Relaxed structures from a DFT study of Zn on Si's site next to interstitial H in Si (Fd-3m)

They can include metastable forms, forms that only their symmetry keeps from distorting, and reference structures, such as a clean host or a free molecule. Many lattices were held, and may come from another functional. Learned potentials proposed many of the starting structures, and made any amorphous part.

A supercell with the defect (1 H, 215 Si and 1 Zn atoms, net moment 1 μB), relaxed in r2SCAN:
217
Lattice="16.3327 0 0 0 0 16.3327 0 -16.3327 0" pbc="T T T"
Si 0.681 -15.653 0.684
Si 11.553 -15.653 0.696
Si 6.137 -15.649 0.694
Si 3.404 -12.929 0.685
Si 8.847 -12.928 0.679
Si 14.29 -12.93 0.684
Si 0.685 -10.197 0.694
Si 6.125 -10.208 0.679
Si 11.571 -10.209 0.677
Si 3.404 -7.485 0.68
Si 8.847 -7.486 0.678
Si 14.292 -7.489 0.677
Si 0.679 -4.78 0.697
Si 6.125 -4.763 0.677
Si 11.568 -4.765 0.678
Si 3.403 -2.043 0.684
Si 8.844 -2.042 0.677
Si 14.287 -2.046 0.689
Si 4.767 -14.289 2.046
Si 10.2 -14.288 2.048
Si 15.652 -14.291 2.045
Si 2.044 -11.567 2.046
Si 7.486 -11.567 2.04
Si 12.928 -11.567 2.044
Si 4.765 -8.846 2.041
Si 10.208 -8.847 2.041
Si 15.651 -8.843 2.045
Si 2.044 -6.133 2.049
Si 7.485 -6.125 2.041
Si 12.929 -6.128 2.038
Si 4.766 -3.404 2.044
Si 10.205 -3.404 2.038
Si 15.65 -3.408 2.046
Si 2.042 -0.682 2.045
Si 7.49 -0.682 2.045
Si 12.924 -0.682 2.046
Si 3.403 -15.652 3.403
Si 14.287 -15.653 3.402
Si 8.839 -15.649 3.399
Si 0.68 -12.93 3.403
Si 6.126 -12.928 3.404
Si 11.567 -12.928 3.402
Si 3.405 -10.206 3.404
Si 8.847 -10.208 3.402
Si 14.291 -10.208 3.403
Si 0.683 -7.492 3.401
Si 6.124 -7.486 3.402
Si 11.569 -7.488 3.402
Si 3.405 -4.766 3.403
Si 8.845 -4.764 3.402
Si 14.288 -4.771 3.401
Si 0.68 -2.045 3.402
Si 6.125 -2.042 3.403
Si 11.561 -2.044 3.401
Si 2.044 -14.289 4.763
Si 7.489 -14.289 4.76
Si 12.929 -14.289 4.762
Si 4.765 -11.567 4.763
Si 10.208 -11.568 4.765
Si 15.653 -11.567 4.763
Si 2.043 -8.842 4.76
Si 7.486 -8.847 4.764
Si 12.93 -8.849 4.766
Si 4.764 -6.124 4.766
Si 10.207 -6.126 4.763
Si 15.649 -6.14 4.752
Si 2.043 -3.404 4.763
Si 7.484 -3.403 4.766
Si 12.922 -3.41 4.756
Si 4.766 -0.679 4.764
Si 10.189 -0.683 4.75
Si 15.65 -0.682 4.76
Si 0.679 -15.654 6.118
Si 6.133 -15.649 6.116
Si 11.538 -15.648 6.095
Si 3.405 -12.928 6.123
Si 8.846 -12.928 6.125
Si 14.294 -12.932 6.125
Si 0.684 -10.199 6.115
Si 6.125 -10.207 6.125
Si 11.571 -10.211 6.126
Si 3.403 -7.486 6.125
Si 8.846 -7.486 6.124
Si 14.291 -7.491 6.127
Si 0.683 -4.79 6.099
Si 6.121 -4.762 6.126
Si 11.566 -4.767 6.125
Si 3.401 -2.038 6.125
Si 8.842 -2.042 6.127
Si 14.283 -2.049 6.109
Si 15.643 -3.444 7.441
Si 12.882 -0.689 7.435
Si 4.775 -14.294 7.471
Si 10.204 -14.29 7.485
Si 15.661 -14.291 7.485
Si 2.038 -11.557 7.47
Si 7.486 -11.568 7.485
Si 12.933 -11.572 7.489
Si 15.654 -8.851 7.487
Si 4.764 -8.845 7.485
Si 10.21 -8.848 7.485
Si 2.041 -6.127 7.486
Si 7.484 -6.123 7.485
Si 12.927 -6.129 7.486
Si 4.76 -3.399 7.489
Si 10.204 -3.405 7.486
Si 2.042 -0.669 7.486
Si 7.481 -0.679 7.487
Si 8.843 -15.651 8.847
Si 14.222 -15.652 8.77
Si 3.411 -15.63 8.836
Si 0.702 -12.921 8.835
Si 6.124 -12.927 8.844
Si 11.57 -12.933 8.848
Si 3.405 -10.208 8.844
Si 8.849 -10.208 8.844
Si 0.681 -7.49 8.847
Si 6.125 -7.484 8.844
Si 11.569 -7.49 8.847
Si 3.399 -4.762 8.849
Si 8.842 -4.764 8.847
Si 14.289 -4.77 8.845
Si 0.682 -2.103 8.777
Si 11.562 -2.043 8.845
Si 14.297 -10.217 8.852
Si 6.116 -2.036 8.853
Si 15.481 -0.844 10.012
Si 7.482 -14.289 10.207
Si 12.931 -14.298 10.21
Si 2.105 -14.224 10.18
Si 10.207 -11.57 10.207
Si 15.664 -11.581 10.209
Si 4.799 -11.534 10.208
Si 2.044 -8.85 10.207
Si 12.933 -8.85 10.208
Si 7.5 -8.832 10.203
Si 4.762 -6.125 10.207
Si 10.209 -6.123 10.206
Si 15.653 -6.129 10.207
Si 2.035 -3.401 10.212
Si 7.482 -3.4 10.208
Si 12.919 -3.413 10.208
Si 4.75 -0.669 10.211
Si 10.204 -0.68 10.207
H 0.082 -16.193 10.626
Si 3.443 -12.89 11.544
Si 11.564 -15.653 11.569
Si 6.119 -15.648 11.571
Si 8.844 -12.929 11.569
Si 14.305 -12.946 11.571
Si 0.685 -10.213 11.571
Si 6.149 -10.183 11.565
Si 11.569 -10.209 11.566
Si 3.404 -7.489 11.569
Si 8.854 -7.48 11.565
Si 14.292 -7.489 11.57
Si 0.68 -4.769 11.569
Si 6.125 -4.766 11.567
Si 11.563 -4.769 11.569
Si 14.267 -2.065 11.591
Si 3.388 -2.03 11.574
Si 8.844 -2.041 11.57
Zn 0.972 -15.37 11.844
Si 4.757 -14.285 12.927
Si 10.205 -14.29 12.93
Si 2.049 -11.575 12.927
Si 7.486 -11.565 12.929
Si 12.931 -11.574 12.927
Si 4.768 -8.846 12.929
Si 10.209 -8.846 12.931
Si 15.656 -8.849 12.928
Si 2.043 -6.128 12.93
Si 7.489 -6.125 12.932
Si 12.933 -6.125 12.929
Si 4.76 -3.403 12.928
Si 10.208 -3.4 12.929
Si 15.664 -3.406 12.938
Si 7.483 -0.677 12.928
Si 12.926 -0.668 12.938
Si 15.605 -14.253 13.03
Si 2.077 -0.731 13.032
Si 3.425 -15.66 14.319
Si 8.844 -15.651 14.292
Si 14.272 -15.649 14.325
Si 0.675 -12.907 14.319
Si 6.122 -12.93 14.289
Si 11.571 -12.935 14.291
Si 3.403 -10.21 14.289
Si 8.848 -10.208 14.289
Si 14.295 -10.212 14.288
Si 0.681 -7.489 14.292
Si 6.125 -7.485 14.29
Si 11.571 -7.486 14.289
Si 3.399 -4.763 14.292
Si 8.847 -4.762 14.289
Si 14.292 -4.764 14.292
Si 0.684 -2.064 14.328
Si 6.121 -2.038 14.288
Si 11.569 -2.04 14.293
Si 12.931 -8.848 15.649
Si 7.485 -3.402 15.649
Si 2.045 -14.289 15.661
Si 7.486 -14.287 15.652
Si 12.909 -14.294 15.678
Si 4.764 -11.569 15.652
Si 10.21 -11.568 15.651
Si 15.653 -11.547 15.678
Si 2.046 -8.846 15.652
Si 7.486 -8.847 15.652
Si 4.765 -6.124 15.652
Si 10.208 -6.125 15.65
Si 15.654 -6.127 15.652
Si 2.039 -3.426 15.68
Si 12.931 -3.402 15.652
Si 4.786 -0.679 15.679
Si 10.205 -0.678 15.652
Si 15.648 -0.685 15.667

A supercell with the defect (1 H, 63 Si and 1 Zn atoms, net moment 1 μB), relaxed in r2SCAN:
65
Lattice="10.8884 0 0 0 0 10.8885 0 -10.8885 0" pbc="T T T"
Si 0.68 -10.218 0.684
Si 6.141 -10.192 0.669
Si 3.386 -7.48 0.677
Si 8.844 -7.488 0.712
Si 6.114 -4.763 0.685
Si 8.853 -2.058 0.676
Si 3.439 -2.005 0.662
Zn 0.95 -4.499 0.936
Si 10.224 -8.851 2.05
Si 4.761 -8.847 2.042
Si 7.481 -6.108 2.049
Si 4.756 -3.397 2.04
Si 2.048 -0.686 2.039
Si 7.484 -0.682 2.042
Si 2.071 -6.18 2.137
Si 10.153 -3.37 2.137
Si 3.397 -10.209 3.405
Si 8.849 -10.214 3.397
Si 0.681 -7.509 3.438
Si 6.12 -7.484 3.398
Si 3.413 -4.773 3.421
Si 8.825 -4.762 3.437
Si 0.676 -2.031 3.42
Si 6.122 -2.047 3.404
Si 2.042 -8.861 4.784
Si 7.48 -8.853 4.755
Si 4.771 -6.125 4.774
Si 10.203 -6.129 4.773
Si 2.044 -3.402 4.772
Si 7.471 -3.401 4.783
Si 4.761 -0.683 4.767
Si 10.207 -0.673 4.774
Si 0.69 -10.23 6.12
Si 6.121 -10.211 6.126
Si 3.402 -7.485 6.13
Si 8.835 -7.498 6.117
Si 0.676 -4.767 6.125
Si 6.102 -4.755 6.118
Si 3.401 -2.044 6.134
Si 8.847 -2.043 6.13
Si 10.198 -8.888 7.45
Si 7.441 -6.135 7.447
Si 4.761 -8.848 7.493
Si 2.042 -6.115 7.49
Si 4.763 -3.407 7.487
Si 10.215 -3.403 7.49
Si 2.036 -0.681 7.487
Si 7.484 -0.682 7.493
Si 3.399 -10.212 8.85
Si 0.68 -7.549 8.78
Si 8.778 -4.766 8.776
Si 3.402 -4.745 8.849
Si 0.698 -2.042 8.848
Si 6.121 -2.044 8.85
Si 8.848 -10.217 8.855
Si 6.115 -7.485 8.855
Si 10.059 -6.269 10.022
Si 2.033 -8.85 10.209
Si 7.499 -8.833 10.213
Si 4.752 -6.116 10.21
Si 7.481 -3.411 10.209
Si 2.106 -3.336 10.186
Si 4.791 -0.652 10.208
Si 10.216 -0.691 10.21
H 0.156 -5.255 10.512

A supercell with the defect (1 H, 63 Si and 1 Zn atoms, net moment 1 μB), relaxed in HSE06:
65
Lattice="10.8884 0 0 0 0 10.8885 0 -10.8885 0" pbc="T T T"
Si 0.681 -10.218 0.685
Si 6.143 -10.189 0.67
Si 3.385 -7.479 0.674
Si 8.844 -7.488 0.713
Si 6.114 -4.763 0.685
Si 8.854 -2.059 0.673
Si 3.444 -2 0.658
Zn 0.961 -4.489 0.939
Si 10.222 -8.853 2.049
Si 4.761 -8.846 2.041
Si 7.48 -6.11 2.049
Si 4.756 -3.395 2.037
Si 2.05 -0.686 2.036
Si 7.485 -0.683 2.041
Si 2.08 -6.195 2.158
Si 10.137 -3.361 2.157
Si 3.397 -10.21 3.404
Si 8.847 -10.215 3.398
Si 0.675 -7.516 3.446
Si 6.118 -7.485 3.399
Si 3.416 -4.768 3.425
Si 8.818 -4.769 3.445
Si 0.679 -2.028 3.425
Si 6.122 -2.048 3.404
Si 2.043 -8.864 4.786
Si 7.478 -8.854 4.754
Si 4.772 -6.125 4.774
Si 10.201 -6.132 4.779
Si 2.043 -3.402 4.774
Si 7.468 -3.4 4.785
Si 4.761 -0.682 4.765
Si 10.207 -0.672 4.774
Si 0.689 -10.23 6.121
Si 6.12 -10.212 6.128
Si 3.401 -7.485 6.131
Si 8.831 -7.501 6.12
Si 0.676 -4.768 6.127
Si 6.101 -4.756 6.119
Si 3.401 -2.043 6.133
Si 8.847 -2.043 6.13
Si 10.196 -8.891 7.449
Si 7.438 -6.137 7.446
Si 4.76 -8.848 7.492
Si 2.042 -6.116 7.489
Si 4.765 -3.406 7.485
Si 10.214 -3.403 7.489
Si 2.038 -0.679 7.484
Si 7.484 -0.682 7.492
Si 0.678 -7.551 8.777
Si 8.776 -4.768 8.773
Si 3.405 -4.745 8.844
Si 0.698 -2.038 8.843
Si 3.399 -10.212 8.85
Si 8.846 -10.218 8.856
Si 6.113 -7.486 8.856
Si 6.121 -2.044 8.85
Si 10.057 -6.271 10.016
Si 2.031 -8.851 10.207
Si 7.5 -8.831 10.212
Si 4.752 -6.113 10.208
Si 7.481 -3.413 10.206
Si 2.117 -3.324 10.171
Si 10.219 -0.691 10.208
Si 4.796 -0.647 10.207
H 0.155 -5.255 10.496

A supercell with the defect (1 H, 63 Si and 1 Zn atoms, net moment 1 μB), relaxed in PBEsol:
65
Lattice="10.8884 0 0 0 0 10.8885 0 -10.8885 0" pbc="T T T"
Si 0.679 -10.22 0.688
Si 6.148 -10.184 0.666
Si 3.392 -7.49 0.678
Si 8.873 -7.459 0.728
Si 6.112 -4.764 0.688
Si 8.844 -2.052 0.678
Si 3.438 -2.006 0.67
Zn 0.87 -4.577 0.903
Si 4.764 -8.853 2.045
Si 4.754 -3.399 2.047
Si 2.045 -0.688 2.046
Si 7.478 -0.679 2.044
Si 10.231 -8.85 2.06
Si 2.06 -6.184 2.114
Si 7.481 -6.101 2.06
Si 10.147 -3.382 2.115
Si 3.396 -10.211 3.409
Si 8.847 -10.213 3.397
Si 0.692 -7.512 3.445
Si 6.119 -7.487 3.398
Si 3.401 -4.78 3.41
Si 8.821 -4.752 3.444
Si 0.668 -2.044 3.41
Si 6.121 -2.048 3.408
Si 2.048 -8.863 4.797
Si 7.48 -8.853 4.759
Si 4.765 -6.126 4.77
Si 10.204 -6.128 4.771
Si 2.039 -3.406 4.769
Si 7.468 -3.395 4.796
Si 4.758 -0.685 4.772
Si 10.206 -0.679 4.769
Si 0.689 -10.238 6.12
Si 6.121 -10.212 6.129
Si 3.406 -7.484 6.139
Si 8.836 -7.496 6.118
Si 0.675 -4.769 6.128
Si 6.093 -4.756 6.119
Si 3.396 -2.049 6.135
Si 8.848 -2.038 6.137
Si 10.195 -8.893 7.45
Si 7.436 -6.137 7.447
Si 4.763 -8.851 7.503
Si 2.039 -6.117 7.497
Si 4.753 -3.412 7.494
Si 10.213 -3.404 7.497
Si 2.031 -0.691 7.494
Si 7.481 -0.68 7.502
Si 0.678 -7.556 8.782
Si 8.773 -4.767 8.78
Si 3.395 -10.218 8.85
Si 8.846 -10.213 8.862
Si 6.12 -7.486 8.862
Si 3.391 -4.745 8.861
Si 0.699 -2.053 8.861
Si 6.114 -2.047 8.85
Si 10.097 -6.231 10.038
Si 2.033 -8.854 10.212
Si 7.521 -8.811 10.226
Si 4.751 -6.118 10.213
Si 2.089 -3.354 10.222
Si 7.476 -3.41 10.212
Si 4.79 -0.652 10.211
Si 10.214 -0.693 10.213
H 0.282 -5.137 10.298

A supercell with the defect (1 H, 63 Si and 1 Zn atoms, net moment 1 μB), relaxed in RPBE:
65
Lattice="10.8884 0 0 0 0 10.8885 0 -10.8885 0" pbc="T T T"
Si 0.68 -10.219 0.685
Si 6.147 -10.186 0.668
Si 3.391 -7.487 0.676
Si 8.858 -7.473 0.716
Si 6.113 -4.763 0.686
Si 8.846 -2.055 0.675
Si 3.44 -2.004 0.662
Zn 0.934 -4.513 0.951
Si 4.763 -8.851 2.043
Si 4.753 -3.398 2.041
Si 2.047 -0.689 2.04
Si 7.48 -0.681 2.042
Si 10.225 -8.851 2.051
Si 2.076 -6.197 2.139
Si 7.48 -6.107 2.052
Si 10.135 -3.366 2.14
Si 3.397 -10.211 3.404
Si 8.847 -10.213 3.396
Si 0.682 -7.515 3.445
Si 6.119 -7.485 3.397
Si 3.411 -4.777 3.419
Si 8.818 -4.762 3.445
Si 0.67 -2.033 3.419
Si 6.12 -2.047 3.404
Si 2.045 -8.865 4.789
Si 7.479 -8.854 4.755
Si 4.771 -6.126 4.774
Si 10.203 -6.129 4.774
Si 2.041 -3.403 4.769
Si 7.466 -3.398 4.789
Si 4.759 -0.684 4.768
Si 10.205 -0.672 4.774
Si 0.69 -10.234 6.122
Si 6.121 -10.212 6.127
Si 3.403 -7.486 6.132
Si 8.835 -7.498 6.117
Si 0.676 -4.767 6.126
Si 6.098 -4.754 6.121
Si 3.398 -2.046 6.133
Si 8.846 -2.041 6.131
Si 10.196 -8.891 7.449
Si 7.438 -6.138 7.445
Si 4.762 -8.85 7.496
Si 2.042 -6.117 7.491
Si 4.758 -3.407 7.49
Si 10.214 -3.403 7.491
Si 2.035 -0.686 7.49
Si 7.482 -0.682 7.496
Si 3.398 -10.215 8.85
Si 0.68 -7.553 8.778
Si 8.774 -4.765 8.774
Si 8.847 -10.216 8.857
Si 6.117 -7.486 8.857
Si 3.4 -4.747 8.851
Si 0.697 -2.045 8.851
Si 6.117 -2.044 8.85
Si 10.074 -6.253 10.022
Si 2.033 -8.853 10.21
Si 7.511 -8.821 10.216
Si 4.752 -6.117 10.211
Si 7.478 -3.411 10.208
Si 2.103 -3.339 10.191
Si 10.215 -0.692 10.211
Si 4.793 -0.649 10.21
H 0.207 -5.209 10.427
